Relaxed structures from a DFT study of an O vacancy near the interface of SiO2 on 4H-SiC(11-20)

They can include metastable forms and reference structures, such as a clean host or a free molecule. Learned potentials proposed many of the starting structures, and made any amorphous part.

A periodic cell (C80H4O56Si106, charge +1, net moment 1 μB), relaxed in r2SCAN:
246
Lattice="10.6618 0 0 0 10.0772 0 0.455 0.5969 26.1351" pbc="T T T"
C 8.107 2.146 0.51
Si 2.806 0.168 0.635
C 2.818 2.093 0.581
C 6.415 9.553 0.639
Si 8.119 0.224 0.727
Si 4.558 5.213 0.729
C 4.55 7.099 0.695
C 10.035 7.235 0.747
Si 6.328 7.67 0.718
Si 1.015 2.653 0.765
Si 6.327 2.74 0.766
C 0.934 4.548 0.768
C 6.339 4.611 0.79
Si 9.926 5.364 0.785
C 1.087 9.535 0.782
Si 1.165 7.688 0.917
Si 0.127 0.192 2.242
Si 5.441 0.173 2.178
C 5.458 2.061 2.245
Si 3.688 2.686 2.188
Si 9.029 2.756 2.152
C 3.682 4.569 2.24
C 7.264 7.126 2.241
Si 9.041 7.788 2.25
C 3.674 9.636 2.205
C 9.014 9.679 2.231
C 0.118 2.076 2.258
C 9.025 4.643 2.262
Si 1.908 5.18 2.293
Si 7.247 5.243 2.317
Si 3.712 7.732 2.279
C 1.977 7.049 2.388
C 2.79 2.076 3.736
C 8.128 2.105 3.71
C 6.353 9.634 3.727
Si 2.795 0.184 3.759
Si 8.123 0.211 3.766
Si 1.009 2.698 3.799
Si 6.345 2.7 3.783
C 1.012 4.577 3.815
C 6.342 4.587 3.804
Si 4.57 5.216 3.791
Si 9.909 5.232 3.812
C 4.606 7.115 3.789
C 9.91 7.132 3.788
Si 1.03 7.736 3.84
Si 6.371 7.75 3.785
C 1.023 9.626 3.772
Si 0.127 0.182 5.318
Si 5.457 0.181 5.291
C 0.122 2.072 5.321
C 5.457 2.074 5.306
Si 3.678 2.697 5.296
Si 9.012 2.708 5.295
C 3.681 4.586 5.316
C 9.012 4.594 5.325
Si 1.907 5.217 5.345
Si 7.237 5.223 5.338
C 7.249 7.118 5.312
Si 3.692 7.738 5.322
Si 9.018 7.748 5.325
C 3.683 9.627 5.294
C 9.008 9.639 5.298
C 1.916 7.112 5.354
Si 2.79 0.179 6.841
Si 8.12 0.184 6.843
C 2.787 2.072 6.829
C 8.119 2.077 6.829
C 4.579 7.11 6.843
Si 6.352 7.738 6.846
C 6.345 9.626 6.826
Si 1.011 2.697 6.866
Si 6.342 2.698 6.852
C 1.016 4.585 6.87
C 6.346 4.586 6.858
Si 4.572 5.216 6.858
Si 9.904 5.221 6.864
C 9.908 7.116 6.852
Si 1.021 7.738 6.878
C 1.013 9.626 6.851
C 5.45 2.071 8.383
C 10.78 2.073 8.401
Si 3.673 2.693 8.375
Si 9.006 2.698 8.384
C 3.682 4.581 8.388
C 9.014 4.585 8.388
Si 1.908 5.215 8.409
Si 7.239 5.216 8.393
C 1.911 7.11 8.401
C 7.244 7.11 8.37
Si 3.686 7.732 8.378
Si 9.017 7.737 8.388
C 3.676 9.62 8.373
C 9.006 9.626 8.376
Si 5.451 10.254 8.373
Si 10.782 10.257 8.395
C 2.777 2.063 9.898
C 8.111 2.069 9.917
Si 6.335 2.691 9.93
C 1.021 4.581 9.943
C 6.351 4.579 9.924
Si 4.576 5.208 9.927
Si 9.909 5.213 9.923
C 4.582 7.102 9.893
C 9.915 7.108 9.915
Si 1.022 7.734 9.936
Si 6.356 7.732 9.9
C 1.003 9.626 9.931
C 6.336 9.621 9.904
Si 2.78 10.248 9.915
Si 8.113 10.251 9.916
Si 1.004 2.694 9.951
Si 3.658 2.682 11.432
C 7.271 7.103 11.413
Si 3.69 7.715 11.421
C 3.665 9.606 11.448
C 8.996 9.622 11.449
Si 5.43 10.254 11.438
C 5.433 2.067 11.466
C 10.764 2.081 11.508
Si 8.994 2.692 11.459
C 3.686 4.563 11.461
C 9.026 4.58 11.453
Si 1.921 5.211 11.483
Si 7.248 5.208 11.454
C 1.918 7.105 11.462
Si 9.041 7.735 11.454
Si 10.77 10.259 11.477
C 2.725 2.037 12.911
C 4.634 7.035 12.884
Si 6.37 7.737 12.911
C 8.073 2.044 12.986
Si 6.321 2.686 13.021
C 6.367 4.566 13.006
Si 4.587 5.158 13.007
Si 9.943 5.228 12.971
C 9.946 7.11 12.996
Si 1.061 7.742 13.018
C 0.983 9.616 13.012
C 6.295 9.627 12.96
Si 2.745 10.234 12.982
Si 8.075 10.224 12.983
Si 1.008 2.722 13.062
C 1.074 4.62 13.056
Si 3.556 2.596 14.437
Si 8.964 2.721 14.435
C 7.256 7.147 14.429
Si 3.834 7.68 14.377
C 5.344 2.041 14.541
C 9.029 4.601 14.476
Si 7.281 5.292 14.474
C 2.058 7.204 14.547
Si 9.011 7.693 14.517
C 3.699 9.521 14.462
C 8.977 9.55 14.47
Si 5.421 10.228 14.533
Si 10.69 10.203 14.525
C 10.712 2.024 14.583
C 3.718 4.497 14.607
Si 1.98 5.323 14.615
H 8.479 9.928 15.371
H 2.869 2.073 15.634
O 4.745 7.25 15.701
O 6.437 5.016 15.847
O 0.945 5.055 15.843
O 9.679 6.91 15.848
O 3.06 9.485 15.801
O 6.171 9.464 15.775
O 5.49 2.681 15.857
Si 9.995 5.299 15.925
Si 6.283 7.812 15.855
O 0.553 9.445 15.883
O 8.436 2.322 15.954
O 0.331 2.424 15.988
Si 5.005 4.269 15.991
Si 1.795 8.404 15.989
Si 9.67 2.778 16.932
O 9.587 4.394 17.227
O 7.021 7.542 17.263
O 1.744 7.629 17.406
O 4.441 4.548 17.472
O 9.669 1.981 18.306
Si 7.357 8.692 18.379
Si 4.683 4.194 19.015
Si 1.863 7.733 19.013
O 8.791 8.321 19.069
O 4.121 2.719 19.32
O 3.417 8.074 19.288
O 6.254 4.278 19.407
O 6.109 8.582 19.413
O 0.749 8.802 19.512
Si 9.356 1.942 19.879
O 1.584 6.383 19.882
O 4.243 10.347 19.933
O 3.92 5.24 19.96
Si 4.645 8.802 20.024
Si 9.9 8.967 20.058
O 7.852 2.399 20.223
Si 3.506 1.621 20.311
O 1.885 1.699 20.275
O 9.578 10.513 20.36
O 10.311 2.946 20.697
Si 6.989 3.657 20.696
Si 2.599 5.54 20.828
Si 1.135 2.749 21.268
O 1.861 4.191 21.298
O 7.858 4.795 21.487
O 4.792 8.265 21.534
O 9.747 8.252 21.491
O 5.93 3.242 21.834
O 3.757 1.885 21.887
O 3.143 6.319 22.156
Si 4.509 7.086 22.578
Si 5.066 2.224 22.729
Si 7.313 5.626 22.738
O 5.762 6.029 22.668
O 1.06 2.198 22.808
Si 9.02 8.295 22.907
O 5.921 0.897 23.005
O 8.218 6.897 23.028
O 8.003 9.524 23.174
Si 7.207 0.629 23.943
O 8.047 2.055 23.927
O 10.051 3.753 23.981
O 4.419 7.812 24.006
O 10.197 8.308 24.014
O 4.628 2.941 24.094
Si 0.894 3.104 24.129
O 7.585 4.768 24.242
O 2.253 3.995 24.304
Si 8.728 3.246 24.766
Si 3.651 3.677 25.133
Si 3.953 8.354 25.431
Si 10.318 9.018 25.441
O 6.481 10.492 25.402
O 4.306 5.12 25.54
O 7.476 7.487 25.524
O 3.873 9.994 25.494
O 9.147 10.149 25.524
O 0.733 2.492 25.626
Si 7.784 5.886 25.565
O 0.97 9.998 25.559
H 6.06 2.926 25.7
O 9.37 5.599 25.673
O 2.459 7.759 25.734
H 1.917 5.545 26.034

A periodic cell (C80H4O56Si106, charge +1, net moment 1 μB), relaxed in r2SCAN:
246
Lattice="10.6618 0 0 0 10.0772 0 0.455 0.5969 26.1351" pbc="T T T"
C 8.119 2.115 0.526
Si 2.817 0.138 0.6
C 2.844 2.066 0.574
C 6.425 9.522 0.597
Si 8.13 0.211 0.708
Si 4.583 5.184 0.727
C 4.565 7.069 0.665
Si 6.353 7.622 0.65
C 1.094 9.499 0.74
Si 1.038 2.624 0.768
Si 6.345 2.72 0.769
C 0.944 4.519 0.783
C 6.346 4.59 0.82
Si 9.932 5.341 0.794
C 10.06 7.207 0.755
Si 1.185 7.655 0.883
Si 9.034 2.722 2.139
Si 5.457 0.144 2.154
Si 0.137 0.161 2.217
Si 3.71 2.658 2.18
C 3.695 4.543 2.246
C 7.278 7.104 2.218
Si 3.73 7.705 2.25
Si 9.056 7.764 2.238
C 3.682 9.608 2.189
C 9.022 9.652 2.23
C 0.134 2.046 2.263
C 5.475 2.031 2.259
C 9.037 4.612 2.279
Si 1.922 5.154 2.289
Si 7.26 5.218 2.309
C 1.993 7.025 2.373
Si 2.811 0.159 3.743
C 2.806 2.05 3.741
C 8.146 2.08 3.727
C 6.366 9.609 3.725
Si 8.138 0.188 3.759
Si 1.025 2.671 3.794
Si 6.363 2.675 3.783
C 1.027 4.553 3.824
C 6.359 4.565 3.818
Si 4.587 5.191 3.783
Si 9.921 5.206 3.811
C 4.621 7.091 3.78
C 9.924 7.107 3.792
Si 1.046 7.711 3.824
Si 6.388 7.725 3.764
C 1.037 9.6 3.763
Si 0.144 0.159 5.308
Si 5.474 0.158 5.286
C 0.14 2.05 5.331
C 5.475 2.051 5.321
Si 3.696 2.675 5.291
Si 9.028 2.685 5.294
C 3.698 4.564 5.324
C 9.029 4.572 5.341
Si 1.924 5.195 5.34
Si 7.253 5.201 5.338
C 7.262 7.097 5.316
Si 3.71 7.716 5.311
Si 9.034 7.726 5.322
C 3.699 9.604 5.296
C 9.023 9.617 5.306
C 1.932 7.09 5.354
Si 2.81 0.158 6.839
Si 8.138 0.164 6.845
C 2.807 2.053 6.839
C 8.137 2.058 6.847
Si 6.369 7.719 6.849
C 6.362 9.607 6.841
Si 1.029 2.678 6.864
Si 6.361 2.679 6.857
C 1.033 4.566 6.88
C 6.363 4.567 6.876
Si 4.589 5.198 6.856
Si 9.921 5.202 6.866
C 4.595 7.092 6.852
C 9.924 7.098 6.865
Si 1.039 7.719 6.873
C 1.031 9.607 6.857
C 5.469 2.053 8.405
C 10.798 2.056 8.414
Si 3.691 2.677 8.376
Si 9.024 2.682 8.388
C 3.7 4.565 8.399
C 9.031 4.569 8.405
Si 1.925 5.199 8.408
Si 7.257 5.201 8.401
C 1.929 7.095 8.411
C 7.26 7.095 8.396
Si 3.706 7.716 8.384
Si 9.035 7.721 8.397
C 3.696 9.604 8.388
C 9.025 9.61 8.393
Si 5.472 10.235 8.386
Si 10.802 10.24 8.396
C 2.796 2.048 9.912
C 8.13 2.055 9.939
Si 6.357 2.68 9.939
C 6.37 4.566 9.949
Si 4.594 5.197 9.928
Si 9.927 5.202 9.931
C 4.601 7.089 9.917
C 9.931 7.096 9.938
Si 1.042 7.721 9.942
Si 6.377 7.717 9.931
C 1.024 9.613 9.945
C 6.358 9.607 9.939
Si 2.802 10.232 9.925
Si 8.135 10.236 9.929
Si 1.021 2.683 9.952
C 1.038 4.568 9.954
Si 3.675 2.674 11.432
Si 3.715 7.704 11.444
C 5.45 2.052 11.497
C 10.781 2.071 11.526
Si 9.01 2.685 11.47
C 3.706 4.554 11.468
C 9.044 4.569 11.473
Si 1.938 5.204 11.484
Si 7.27 5.199 11.473
C 1.94 7.097 11.478
C 7.29 7.094 11.472
Si 9.063 7.725 11.477
C 3.691 9.593 11.475
C 9.018 9.613 11.473
Si 5.455 10.234 11.477
Si 10.795 10.248 11.487
C 2.749 2.023 12.923
C 4.661 7.031 12.926
C 8.084 2.033 13.024
Si 6.339 2.683 13.022
C 6.385 4.555 13.04
Si 4.608 5.154 13.001
Si 9.959 5.226 12.987
C 9.962 7.108 13.028
Si 1.084 7.738 13.027
Si 6.401 7.721 12.993
C 1.013 9.613 13.028
C 6.321 9.615 13.022
Si 2.78 10.222 13.005
Si 8.102 10.212 13.009
Si 1.021 2.722 13.069
C 1.091 4.616 13.061
Si 3.548 2.603 14.44
Si 3.881 7.66 14.435
Si 8.987 2.726 14.466
C 9.052 4.603 14.5
Si 7.305 5.284 14.521
C 3.731 9.527 14.526
C 9 9.549 14.493
Si 10.712 10.21 14.531
C 5.363 2.008 14.645
C 10.734 2.03 14.594
C 3.732 4.489 14.578
Si 1.997 5.325 14.606
C 7.268 7.142 14.56
C 2.092 7.211 14.552
Si 9.031 7.692 14.56
Si 5.503 10.174 14.634
H 8.514 9.931 15.399
H 2.879 2.084 15.649
O 0.98 5.057 15.841
O 4.762 7.229 15.773
O 3.076 9.476 15.828
O 5.484 2.683 15.881
O 6.445 4.954 15.877
Si 10.033 5.311 15.941
O 9.721 6.92 15.881
O 6.213 9.416 15.906
O 0.58 9.47 15.886
O 8.473 2.331 15.988
O 0.36 2.438 15.989
Si 4.964 4.315 15.983
Si 1.789 8.399 15.995
Si 6.303 7.764 16.076
Si 9.715 2.8 16.961
O 9.619 4.419 17.238
O 4.264 4.669 17.366
O 1.661 7.588 17.37
O 6.866 7.383 17.554
O 9.754 2.054 18.35
Si 4.41 4.335 18.938
Si 1.674 7.832 18.974
Si 7.116 7.863 19.139
O 8.574 8.604 19.133
O 3.726 2.922 19.179
O 5.975 4.29 19.277
O 3.224 8.16 19.255
O 0.566 8.97 19.29
O 5.845 8.855 19.377
O 3.914 0.475 19.57
O 3.674 5.429 19.834
Si 9.276 2.108 19.895
O 1.332 6.53 19.884
Si 4.353 9.07 19.946
O 7.746 2.565 20.024
Si 9.806 9.172 20.039
Si 3.292 1.783 20.212
O 1.683 1.835 20.322
O 9.481 0.618 20.413
Si 6.859 3.799 20.543
O 10.153 3.128 20.779
Si 2.405 5.71 20.798
O 7.72 5.078 20.989
Si 7.13 6.569 21.241
Si 0.989 2.906 21.323
O 1.742 4.34 21.319
O 9.914 8.48 21.483
O 4.313 8.8 21.536
O 3.803 1.954 21.728
O 5.94 3.371 21.784
O 5.607 6.54 21.841
O 2.978 6.563 22.056
Si 4.337 7.407 22.364
O 8.03 7.125 22.482
Si 5.079 2.31 22.634
O 1.036 2.275 22.819
Si 8.996 8.376 22.803
O 5.94 0.993 22.946
O 8.028 9.623 23.125
Si 7.209 0.695 23.907
O 8.113 2.043 23.937
O 4.453 7.791 23.928
O 4.581 2.951 24.019
O 10.054 8.184 24.02
O 10.071 3.789 24.057
Si 0.878 3.127 24.178
O 2.242 4.016 24.344
O 7.612 4.572 24.425
Si 8.671 3.321 24.75
Si 3.661 3.669 25.117
Si 3.979 8.312 25.377
Si 10.294 8.945 25.417
O 6.488 10.482 25.363
O 4.325 5.098 25.545
Si 7.774 5.788 25.511
O 7.454 7.409 25.452
O 0.974 9.916 25.516
O 3.887 9.954 25.468
O 9.168 10.106 25.533
O 0.773 2.437 25.643
H 6.031 2.876 25.74
O 9.382 5.637 25.7
O 2.487 7.715 25.706
H 1.923 5.517 26.048

A periodic cell (C80H4O56Si106, charge +2), relaxed in r2SCAN:
246
Lattice="10.6618 0 0 0 10.0772 0 0.455 0.5969 26.1351" pbc="T T T"
C 8.109 2.141 0.513
Si 2.807 0.172 0.635
C 2.819 2.098 0.581
C 6.416 9.553 0.639
Si 8.121 0.218 0.725
Si 4.557 5.218 0.734
C 4.553 7.103 0.685
C 10.036 7.234 0.723
Si 6.33 7.671 0.719
Si 1.016 2.653 0.77
Si 6.327 2.738 0.773
C 0.936 4.547 0.766
C 6.336 4.609 0.796
Si 9.928 5.361 0.783
C 1.089 9.534 0.772
Si 1.169 7.685 0.901
Si 0.131 0.187 2.239
Si 5.443 0.17 2.182
C 5.461 2.058 2.249
Si 3.691 2.686 2.192
Si 9.034 2.752 2.156
C 3.684 4.568 2.241
C 7.268 7.123 2.237
Si 9.046 7.783 2.24
C 3.675 9.635 2.203
C 9.018 9.674 2.226
C 0.121 2.072 2.258
C 9.027 4.64 2.26
Si 1.91 5.178 2.293
Si 7.25 5.24 2.322
Si 3.712 7.732 2.275
C 1.978 7.047 2.376
C 2.794 2.071 3.738
C 8.132 2.099 3.711
C 6.357 9.629 3.727
Si 2.799 0.18 3.76
Si 8.127 0.205 3.766
Si 1.014 2.692 3.801
Si 6.35 2.694 3.787
C 1.016 4.572 3.814
C 6.346 4.582 3.806
Si 4.574 5.212 3.793
Si 9.913 5.227 3.812
C 4.609 7.11 3.783
C 9.915 7.127 3.78
Si 1.034 7.731 3.834
Si 6.375 7.745 3.784
C 1.027 9.62 3.769
Si 0.133 0.174 5.317
Si 5.462 0.174 5.293
C 0.128 2.065 5.322
C 5.463 2.066 5.309
Si 3.684 2.69 5.298
Si 9.018 2.7 5.296
C 3.686 4.579 5.317
C 9.018 4.587 5.325
Si 1.913 5.21 5.344
Si 7.243 5.215 5.339
C 1.92 7.104 5.349
C 7.253 7.11 5.311
Si 3.696 7.731 5.32
Si 9.023 7.741 5.321
C 3.688 9.619 5.294
C 9.013 9.631 5.297
Si 2.797 0.169 6.842
Si 8.126 0.174 6.843
C 2.795 2.063 6.831
C 8.126 2.067 6.831
C 4.584 7.101 6.842
C 9.914 7.107 6.85
Si 6.357 7.729 6.845
C 6.351 9.617 6.83
Si 1.018 2.688 6.866
Si 6.349 2.688 6.855
C 1.022 4.575 6.87
C 6.352 4.576 6.86
Si 4.578 5.207 6.858
Si 9.911 5.211 6.863
Si 1.027 7.729 6.874
C 1.02 9.616 6.852
C 5.458 2.058 8.388
C 10.788 2.061 8.403
Si 3.681 2.681 8.376
Si 9.014 2.686 8.383
C 3.689 4.568 8.389
C 9.021 4.573 8.389
Si 1.915 5.203 8.407
Si 7.246 5.204 8.393
C 1.918 7.098 8.4
C 7.251 7.098 8.371
Si 3.692 7.721 8.376
Si 9.024 7.725 8.386
C 3.684 9.608 8.377
C 9.014 9.614 8.378
Si 5.459 10.242 8.376
Si 10.79 10.245 8.394
C 2.787 2.048 9.903
C 8.12 2.055 9.92
Si 1.014 2.68 9.95
Si 6.344 2.676 9.932
C 1.029 4.567 9.945
C 6.358 4.564 9.927
Si 4.583 5.193 9.925
Si 9.917 5.199 9.921
C 4.59 7.087 9.895
C 9.922 7.093 9.916
Si 1.03 7.72 9.933
Si 6.363 7.718 9.898
C 1.012 9.611 9.934
C 6.345 9.607 9.914
Si 2.789 10.234 9.917
Si 8.122 10.238 9.916
Si 3.668 2.665 11.434
C 7.28 7.086 11.415
Si 3.698 7.699 11.417
Si 5.44 10.239 11.447
C 5.444 2.05 11.475
C 10.775 2.066 11.512
Si 9.005 2.676 11.457
C 3.695 4.546 11.463
C 9.035 4.564 11.455
Si 1.93 5.195 11.48
Si 7.257 5.189 11.452
C 1.926 7.089 11.464
Si 9.05 7.72 11.45
C 3.676 9.588 11.456
C 9.008 9.605 11.453
Si 10.783 10.244 11.477
C 2.739 2.018 12.92
C 4.642 7.016 12.887
Si 6.376 7.72 12.901
C 8.084 2.025 12.99
Si 6.331 2.663 13.026
C 6.375 4.544 13.01
Si 4.594 5.137 13.002
Si 9.954 5.208 12.968
C 9.955 7.091 12.999
Si 1.069 7.725 13.013
C 0.999 9.599 13.018
C 6.306 9.609 12.982
Si 2.763 10.217 12.99
Si 8.088 10.207 12.982
Si 1.021 2.704 13.061
C 1.084 4.602 13.059
Si 3.568 2.572 14.445
Si 8.976 2.7 14.433
C 7.271 7.122 14.422
Si 3.83 7.659 14.368
C 9.039 4.581 14.48
Si 7.292 5.262 14.468
Si 9.027 7.677 14.511
C 3.721 9.5 14.485
C 8.99 9.532 14.472
Si 10.704 10.19 14.521
C 5.362 2.018 14.564
C 10.723 2.009 14.583
C 3.728 4.477 14.608
Si 1.987 5.302 14.612
C 2.061 7.186 14.55
Si 5.446 10.205 14.564
H 8.495 9.918 15.369
H 2.884 2.056 15.647
O 4.739 7.218 15.707
O 0.954 5.048 15.848
Si 6.27 7.762 15.801
O 6.2 9.415 15.833
O 3.072 9.458 15.821
O 5.511 2.676 15.873
O 6.444 5.015 15.851
Si 10.004 5.282 15.921
O 9.667 6.895 15.865
O 0.56 9.436 15.889
O 8.452 2.301 15.96
O 0.348 2.414 15.989
Si 5.011 4.259 15.984
Si 1.796 8.39 15.982
Si 9.69 2.768 16.926
O 9.596 4.383 17.233
O 7.009 7.411 17.251
O 1.718 7.626 17.413
O 4.443 4.563 17.462
O 9.684 1.966 18.306
Si 7.268 8.289 18.507
Si 4.659 4.248 19.014
Si 1.804 7.768 19.008
O 8.724 8.569 18.979
O 3.354 8.141 19.303
O 6.02 8.777 19.28
O 4.145 2.763 19.351
O 6.222 4.397 19.434
O 0.679 8.855 19.474
Si 9.349 2.031 19.872
O 3.852 5.305 19.91
O 1.525 6.455 19.92
Si 4.558 8.868 20.048
O 4.192 10.404 20.006
O 7.83 2.477 20.148
Si 9.879 9.088 20.082
Si 3.477 1.706 20.349
O 1.861 1.784 20.27
O 9.564 0.534 20.42
O 10.292 3.045 20.68
Si 6.967 3.711 20.691
Si 2.566 5.601 20.833
Si 1.106 2.822 21.277
O 1.841 4.257 21.321
O 9.609 8.263 21.42
O 7.85 4.826 21.492
O 4.903 8.217 21.463
O 5.921 3.251 21.814
O 3.722 1.957 21.922
O 3.143 6.394 22.135
Si 4.531 7.103 22.578
Si 5.057 2.259 22.745
O 5.752 6.021 22.678
O 1.029 2.23 22.793
Si 7.308 5.626 22.77
Si 8.979 8.318 22.904
O 5.897 0.919 23.002
O 8.202 6.913 23.024
O 7.964 9.543 23.156
Si 7.183 0.648 23.949
O 8.033 2.067 23.924
O 10.042 3.758 23.987
O 4.431 7.881 23.969
O 10.198 8.357 23.959
O 4.652 2.986 24.106
Si 0.888 3.117 24.137
O 7.575 4.778 24.248
O 2.257 3.994 24.294
Si 8.732 3.235 24.785
Si 3.649 3.693 25.145
Si 3.96 8.37 25.424
Si 10.319 9.025 25.42
O 6.471 10.495 25.404
O 4.296 5.141 25.541
O 7.479 7.486 25.521
O 0.969 10.005 25.546
O 3.875 10.008 25.488
O 9.14 10.149 25.51
O 0.734 2.495 25.625
Si 7.782 5.886 25.582
H 6.063 2.926 25.706
O 9.368 5.593 25.672
O 2.467 7.765 25.712
H 1.92 5.546 26.034

A periodic cell (C80H4O56Si106), relaxed in r2SCAN:
246
Lattice="10.6618 0 0 0 10.0772 0 0.455 0.5969 26.1351" pbc="T T T"
C 8.105 2.151 0.505
Si 2.806 0.167 0.631
C 2.817 2.092 0.578
C 6.415 9.556 0.637
Si 8.117 0.231 0.726
Si 4.559 5.212 0.722
C 4.548 7.099 0.697
Si 6.326 7.672 0.716
Si 1.014 2.655 0.757
Si 6.327 2.744 0.758
C 0.933 4.551 0.767
C 6.341 4.615 0.781
Si 9.924 5.369 0.783
C 10.035 7.238 0.76
C 1.086 9.537 0.784
Si 1.163 7.691 0.922
Si 9.026 2.76 2.146
Si 0.125 0.198 2.241
Si 5.441 0.177 2.174
C 5.457 2.066 2.24
Si 3.686 2.689 2.182
C 3.682 4.571 2.237
C 7.262 7.13 2.241
C 3.673 9.639 2.204
C 9.012 9.685 2.234
C 0.116 2.082 2.254
C 9.023 4.647 2.26
Si 1.907 5.184 2.29
Si 7.246 5.247 2.31
Si 3.711 7.735 2.277
Si 9.039 7.793 2.253
C 1.977 7.052 2.392
C 2.787 2.081 3.733
C 8.125 2.111 3.708
C 6.351 9.64 3.725
Si 2.794 0.189 3.756
Si 8.12 0.217 3.766
Si 1.006 2.703 3.796
Si 6.343 2.705 3.778
C 1.01 4.583 3.813
C 6.341 4.593 3.799
Si 4.568 5.221 3.788
Si 9.906 5.238 3.811
C 4.605 7.12 3.789
C 9.908 7.138 3.791
Si 1.028 7.742 3.841
Si 6.369 7.755 3.784
C 1.021 9.632 3.772
Si 0.124 0.189 5.317
Si 5.454 0.188 5.288
C 0.119 2.08 5.318
C 5.454 2.081 5.302
Si 3.675 2.704 5.293
Si 9.009 2.715 5.293
C 3.678 4.593 5.314
C 9.01 4.601 5.324
Si 1.905 5.223 5.344
Si 7.234 5.229 5.335
C 7.246 7.125 5.312
Si 3.689 7.744 5.322
Si 9.015 7.755 5.327
C 3.68 9.633 5.292
C 9.005 9.646 5.298
C 1.913 7.119 5.355
Si 2.786 0.187 6.84
Si 8.116 0.192 6.843
C 2.784 2.081 6.825
C 8.115 2.086 6.827
C 4.575 7.119 6.843
Si 6.349 7.747 6.847
C 1.009 9.635 6.85
C 6.341 9.635 6.822
Si 1.006 2.705 6.865
Si 6.338 2.706 6.851
C 1.012 4.593 6.868
C 6.343 4.594 6.855
Si 4.568 5.225 6.858
Si 9.901 5.229 6.865
C 9.905 7.125 6.853
Si 1.018 7.746 6.879
C 5.446 2.08 8.378
C 10.775 2.083 8.398
Si 3.668 2.703 8.375
Si 9.001 2.707 8.385
C 3.678 4.591 8.386
C 9.01 4.595 8.386
Si 1.904 5.224 8.41
Si 7.235 5.226 8.394
C 1.908 7.12 8.4
C 7.24 7.12 8.369
Si 3.682 7.742 8.38
Si 9.013 7.747 8.391
C 3.671 9.63 8.37
C 9.002 9.636 8.375
Si 5.447 10.263 8.371
Si 10.777 10.266 8.396
C 2.772 2.074 9.894
C 8.105 2.081 9.915
Si 6.33 2.703 9.93
C 1.016 4.592 9.941
C 6.347 4.591 9.922
Si 4.571 5.22 9.93
Si 9.904 5.225 9.926
C 4.578 7.113 9.893
C 9.91 7.119 9.915
Si 1.018 7.745 9.94
Si 6.353 7.743 9.904
C 0.997 9.637 9.929
C 6.331 9.632 9.896
Si 2.775 10.259 9.915
Si 8.107 10.262 9.918
Si 0.999 2.705 9.953
Si 3.653 2.695 11.432
C 7.267 7.117 11.414
Si 3.687 7.728 11.427
C 3.659 9.619 11.443
C 8.99 9.634 11.448
Si 5.426 10.266 11.434
C 5.428 2.08 11.46
C 10.757 2.093 11.505
Si 8.988 2.705 11.463
C 3.682 4.576 11.46
C 9.021 4.593 11.451
Si 1.916 5.224 11.486
Si 7.244 5.223 11.458
C 1.914 7.118 11.461
Si 9.036 7.748 11.46
Si 10.762 10.27 11.479
C 2.716 2.051 12.904
C 4.631 7.05 12.884
Si 6.368 7.75 12.924
C 6.289 9.641 12.945
C 8.069 2.058 12.985
Si 6.316 2.703 13.02
C 6.364 4.582 13.003
Si 4.584 5.175 13.012
Si 9.938 5.244 12.976
C 9.941 7.125 12.996
Si 1.057 7.754 13.024
C 0.973 9.629 13.008
Si 2.734 10.247 12.98
Si 8.067 10.236 12.991
Si 1 2.736 13.065
C 1.069 4.633 13.054
Si 3.55 2.612 14.432
Si 8.958 2.738 14.44
C 7.249 7.165 14.439
Si 3.842 7.695 14.39
C 3.684 9.537 14.449
C 5.332 2.056 14.525
C 9.024 4.616 14.474
Si 7.277 5.315 14.481
C 2.06 7.216 14.545
Si 9 7.707 14.53
C 8.967 9.564 14.474
Si 5.407 10.243 14.516
Si 10.68 10.213 14.531
C 10.706 2.036 14.583
C 3.713 4.512 14.607
Si 1.977 5.339 14.618
H 8.473 9.929 15.387
H 2.857 2.083 15.622
O 4.755 7.272 15.702
O 6.154 9.494 15.735
O 5.47 2.682 15.846
O 6.436 5.008 15.843
O 0.943 5.056 15.839
O 9.697 6.92 15.835
O 3.054 9.5 15.79
Si 9.992 5.31 15.93
Si 6.3 7.854 15.911
O 0.554 9.451 15.877
O 8.43 2.341 15.952
O 0.322 2.431 15.986
Si 5.002 4.273 15.996
Si 1.796 8.411 15.996
Si 9.661 2.781 16.943
O 9.582 4.401 17.222
O 7.055 7.627 17.279
O 1.76 7.624 17.399
O 4.441 4.536 17.478
O 9.695 2.004 18.318
Si 7.408 8.936 18.388
Si 4.697 4.151 19.016
Si 1.884 7.7 19.017
O 8.79 8.2 19.133
O 4.11 2.682 19.294
O 3.433 8.019 19.295
O 6.27 4.205 19.396
O 6.14 8.435 19.453
O 0.773 8.751 19.529
Si 9.361 1.872 19.882
O 1.608 6.32 19.852
O 4.26 10.297 19.892
O 3.954 5.185 19.988
Si 4.698 8.746 19.999
Si 9.896 8.89 20.041
O 1.901 1.648 20.276
Si 3.525 1.56 20.28
O 7.874 2.352 20.276
O 9.635 10.459 20.359
O 10.318 2.885 20.712
Si 7.01 3.62 20.697
Si 2.612 5.495 20.82
Si 1.147 2.701 21.258
O 1.87 4.146 21.296
O 7.865 4.783 21.477
O 9.823 8.242 21.532
O 4.727 8.291 21.563
O 3.783 1.848 21.858
O 5.948 3.239 21.853
O 3.143 6.276 22.158
Si 4.495 7.08 22.563
Si 5.072 2.205 22.713
Si 7.313 5.629 22.708
O 5.766 6.035 22.66
O 1.081 2.172 22.817
Si 9.042 8.281 22.902
O 5.929 0.882 23.009
O 8.225 6.886 23.04
O 8.023 9.509 23.19
Si 7.218 0.617 23.934
O 8.054 2.046 23.928
O 10.057 3.751 23.976
O 4.409 7.77 24.02
O 10.191 8.276 24.047
O 4.614 2.915 24.084
Si 0.897 3.093 24.118
O 7.592 4.759 24.235
O 2.249 3.996 24.31
Si 8.722 3.255 24.746
Si 3.652 3.669 25.12
Si 3.949 8.345 25.425
Si 10.316 9.015 25.448
O 6.487 10.492 25.4
O 4.311 5.108 25.538
Si 7.785 5.888 25.546
O 7.474 7.49 25.527
O 3.87 9.987 25.494
O 9.154 10.152 25.534
O 0.733 2.49 25.623
O 0.972 9.993 25.563
H 6.057 2.928 25.694
O 9.372 5.606 25.67
O 2.454 7.756 25.744
H 1.914 5.545 26.032
